Relaxed surfaces of HgGeZnS4 (I-4)

Miller indices refer to the conventional cell with roughly a = 5.4 Å, c = 10.3 Å. A slab's termination, or an adsorbate's site, needn't be the most stable one. Unless it was free, the lattice is the bulk crystal's, which may come from another functional.

A (001) slab (6 Ge, 6 Hg, 24 S and 6 Zn atoms), relaxed in r2SCAN+rVV10 with the first 16 atoms held:
42
Lattice="7.6172 0 0 0 7.6172 0 0 0 29.5845" pbc="T T F"
Zn 5.713 1.904 12.218
Zn 1.904 5.713 12.218
S 3.701 1.709 13.39
S 0.108 2.1 13.39
S 7.51 5.517 13.39
S 3.916 5.909 13.39
Hg 0 0 14.792
Ge 3.809 0 14.792
Ge 0 3.809 14.792
Hg 3.809 3.809 14.792
S 5.517 0.108 16.195
S 5.909 3.701 16.195
S 1.709 3.916 16.195
S 2.1 7.51 16.195
Zn 1.904 1.904 17.366
Zn 5.713 5.713 17.366
S 0.017 1.573 8.061
S 3.792 2.236 8.061
Zn 5.713 5.713 8.086
S 3.588 5.6 8.222
S 0.22 5.826 8.222
Ge 0.058 0.049 9.588
Hg 3.801 0.34 9.61
Hg 0.008 3.469 9.61
Ge 3.751 3.759 9.588
S 5.504 3.92 10.989
S 5.922 7.506 10.989
S 1.726 0.099 11.055
S 2.083 3.709 11.055
S 3.709 5.534 18.53
S 0.099 5.891 18.53
S 7.506 1.696 18.595
S 3.92 2.113 18.595
Hg 0.34 3.816 19.975
Ge 3.759 3.867 19.996
Ge 0.049 7.559 19.996
Hg 3.468 7.61 19.975
S 5.6 4.029 21.363
S 5.826 7.397 21.363
Zn 5.713 1.904 21.498
S 2.236 3.825 21.523
S 1.573 7.6 21.523

A (112) slab (4 Ge, 4 Hg, 16 S and 4 Zn atoms), relaxed in r2SCAN+rVV10 with the first 10 atoms held:
28
Lattice="6.4038 0 0 0 7.6172 0 0 0 26.454" pbc="T T F"
Hg 1.874 0 11.053
Zn 5.075 1.904 11.053
Ge 1.874 3.809 11.053
S 4.949 5.909 13.194
S 1.985 3.701 13.26
S 4.821 1.709 13.367
S 1.752 0.108 13.575
Ge 6.012 0 14.114
Hg 6.012 3.809 14.114
Zn 2.81 5.713 14.114
S 3.118 1.471 6.789
S 3.108 5.721 7.122
S 6.276 7.588 7.097
Ge 4.25 7.541 7.869
Hg 3.605 3.397 8.053
Zn 1.15 6.159 8.171
S 0.796 2.118 10.082
S 4.249 7.549 10.133
S 0.631 5.506 10.297
S 4.019 3.926 10.481
S 2.708 2.269 16.209
S 6.097 0.014 16.364
S 2.531 5.509 16.437
Hg 3.518 0.06 16.712
Zn 0.493 2.122 16.687
S 5.858 4.082 16.679
Ge 3.743 3.858 17.519
S 3.638 3.728 19.552

A (110) slab (8 Ge, 8 Hg, 32 S and 8 Zn atoms), relaxed in r2SCAN+rVV10 with the first 24 atoms held:
56
Lattice="7.6172 0 0 0 10.2963 0 0 0 29.3745" pbc="T T F"
S 3.916 3.746 11.27
S 0.108 8.894 11.27
S 5.909 1.403 12.871
S 2.1 6.551 12.871
Ge 0 0 12.979
Hg 3.809 0 12.979
Hg 0 5.148 12.979
Ge 3.809 5.148 12.979
S 1.709 1.403 13.086
S 5.517 6.551 13.086
S 3.701 3.746 14.687
S 7.51 8.894 14.687
Zn 5.713 2.574 14.883
Zn 1.904 7.722 14.883
S 0.108 3.746 15.079
S 3.916 8.894 15.079
S 2.1 1.403 16.68
S 5.909 6.551 16.68
Hg 0 0 16.787
Ge 3.809 0 16.787
Ge 0 5.148 16.787
Hg 3.809 5.148 16.787
S 5.517 1.403 16.895
S 1.709 6.551 16.895
S 7.361 10.245 6.645
Zn 1.91 0.005 6.988
S 7.531 3.988 7.084
S 3.912 9.456 7.163
Zn 6.734 2.006 7.574
S 1.541 6.668 8.701
Ge 7.558 5.164 8.938
S 5.774 6.555 9.029
Ge 3.975 0.147 9.135
S 2.15 1.434 9.087
Hg 7.479 9.775 9.056
S 5.649 1.514 9.519
Hg 3.457 5.524 9.533
S 7.546 3.852 10.778
S 3.739 8.945 10.802
Zn 1.853 2.614 11.066
Zn 5.69 7.686 11.051
S 7.49 3.749 18.525
Zn 5.756 7.671 18.748
S 3.817 9.07 18.678
Zn 1.839 2.459 18.759
S 3.818 3.737 18.879
S 0.056 8.947 18.911
Hg 4.508 0.618 20.185
Hg 0.373 5.378 20.351
S 1.724 1.298 20.723
Ge 3.957 4.968 20.73
S 5.66 6.442 20.712
Ge 0.452 9.781 20.992
S 2.3 6.241 21.435
S 5.727 2.18 21.524
S 4.318 3.42 22.333

A (001) slab (8 Ge, 8 Hg, 32 S and 8 Zn atoms), relaxed in r2SCAN+rVV10 with the first 18 atoms held:
56
Lattice="7.6172 0 0 0 7.6172 0 0 0 34.7327" pbc="T T F"
Hg 0 0 14.792
Ge 3.809 0 14.792
Ge 0 3.809 14.792
Hg 3.809 3.809 14.792
S 5.517 0.108 16.195
S 5.909 3.701 16.195
S 1.709 3.916 16.195
S 2.1 7.51 16.195
Zn 1.904 1.904 17.366
Zn 5.713 5.713 17.366
S 7.51 1.709 18.538
S 3.916 2.1 18.538
S 3.701 5.517 18.538
S 0.108 5.909 18.538
Ge 0 0 19.94
Hg 3.809 0 19.94
Hg 0 3.809 19.94
Ge 3.809 3.809 19.94
S 0.018 1.573 8.028
S 3.79 2.236 8.028
Zn 5.713 5.713 8.053
S 3.588 5.6 8.185
S 0.221 5.826 8.185
Ge 0.059 0.047 9.553
Hg 3.791 0.338 9.575
Hg 0.017 3.47 9.575
Ge 3.75 3.761 9.553
S 5.506 3.924 10.95
S 5.92 7.502 10.95
S 1.723 0.099 11.025
S 2.086 3.709 11.025
Zn 5.713 1.904 12.155
Zn 1.904 5.713 12.191
S 3.719 1.706 13.364
S 0.09 2.103 13.364
S 7.514 5.515 13.368
S 3.911 5.911 13.368
S 1.707 0.103 21.365
S 2.102 3.706 21.365
S 5.514 3.898 21.369
S 5.911 7.528 21.369
Zn 1.904 5.713 22.542
Zn 5.713 1.904 22.578
S 7.518 5.532 23.708
S 3.908 5.894 23.708
S 3.693 1.697 23.783
S 0.116 2.112 23.783
Hg 4.147 3.826 25.158
Ge 7.57 3.868 25.18
Ge 3.856 7.558 25.18
Hg 7.278 7.6 25.158
S 1.792 4.03 26.547
S 2.017 7.396 26.547
Zn 1.904 1.904 26.679
S 6.044 3.827 26.705
S 5.381 7.599 26.705
